Relaxed crystal structures

BaHg2Zn2 (I4/mmm), relaxed in r2SCAN:
{"group": "I4/mmm", "cell": {"a": 4.737, "c": 11.23}, "sites": [["Ba", "2a", 0, 0, 0], ["Zn", "4d", 0, 0.5, 0.25], ["Hg", "4e", 0, 0, 0.3667]]}

BaCd2Zn2 (I4/mmm), relaxed in r2SCAN:
{"group": "I4/mmm", "cell": {"a": 4.677, "c": 11.407}, "sites": [["Ba", "2a", 0, 0, 0], ["Cd", "4d", 0, 0.5, 0.25], ["Zn", "4e", 0, 0, 0.3857]]}

Ba3Mg2Cd4Zn6 (I4/mmm), relaxed in r2SCAN:
{"group": "I4/mmm", "cell": {"a": 4.629, "c": 35.472}, "sites": [["Ba", "2a", 0, 0, 0], ["Ba", "4e", 0, 0, 0.3369], ["Mg", "4d", 0, 0.5, 0.25], ["Cd", "8g", 0, 0.5, 0.0818], ["Zn", "4e", 0, 0, 0.1267], ["Zn", "4e", 0, 0, 0.2019], ["Zn", "4e", 0, 0, 0.4628]]}

BaMg2Zn2 (I4/mmm), relaxed in r2SCAN:
{"group": "I4/mmm", "cell": {"a": 4.527, "c": 12.69}, "sites": [["Ba", "2a", 0, 0, 0], ["Mg", "4d", 0, 0.5, 0.25], ["Zn", "4e", 0, 0, 0.3918]]}

Ba3Hg2Cd6Zn4 (I4/mmm), relaxed in r2SCAN:
{"group": "I4/mmm", "cell": {"a": 4.642, "c": 36.198}, "sites": [["Ba", "2a", 0, 0, 0], ["Ba", "4e", 0, 0, 0.3322], ["Cd", "4d", 0, 0.5, 0.25], ["Cd", "8g", 0, 0.5, 0.0802], ["Hg", "4e", 0, 0, 0.1319], ["Zn", "4e", 0, 0, 0.2083], ["Zn", "4e", 0, 0, 0.4635]]}

Ba3Hg2Cd6Zn4 (I4/mmm), relaxed in r2SCAN:
{"group": "I4/mmm", "cell": {"a": 4.622, "c": 36.603}, "sites": [["Ba", "2a", 0, 0, 0], ["Ba", "4e", 0, 0, 0.3294], ["Cd", "4d", 0, 0.5, 0.25], ["Cd", "8g", 0, 0.5, 0.0907], ["Zn", "4e", 0, 0, 0.1343], ["Zn", "4e", 0, 0, 0.2066], ["Hg", "4e", 0, 0, 0.4593]]}

Ba3Hg2Cd6Zn4 (I4/mmm), relaxed in PBEsol:
{"group": "I4/mmm", "cell": {"a": 4.558, "c": 36.022}, "sites": [["Ba", "2a", 0, 0, 0], ["Ba", "4e", 0, 0, 0.3321], ["Cd", "4d", 0, 0.5, 0.25], ["Cd", "8g", 0, 0.5, 0.0801], ["Hg", "4e", 0, 0, 0.1319], ["Zn", "4e", 0, 0, 0.2075], ["Zn", "4e", 0, 0, 0.4641]]}

Ba3Cd4Zn6Al2 (I4/mmm), relaxed in r2SCAN:
{"group": "I4/mmm", "cell": {"a": 4.501, "c": 35.467}, "sites": [["Ba", "2a", 0, 0, 0], ["Ba", "4e", 0, 0, 0.3292], ["Al", "4d", 0, 0.5, 0.25], ["Cd", "8g", 0, 0.5, 0.0853], ["Zn", "4e", 0, 0, 0.1336], ["Zn", "4e", 0, 0, 0.2092], ["Zn", "4e", 0, 0, 0.462]]}
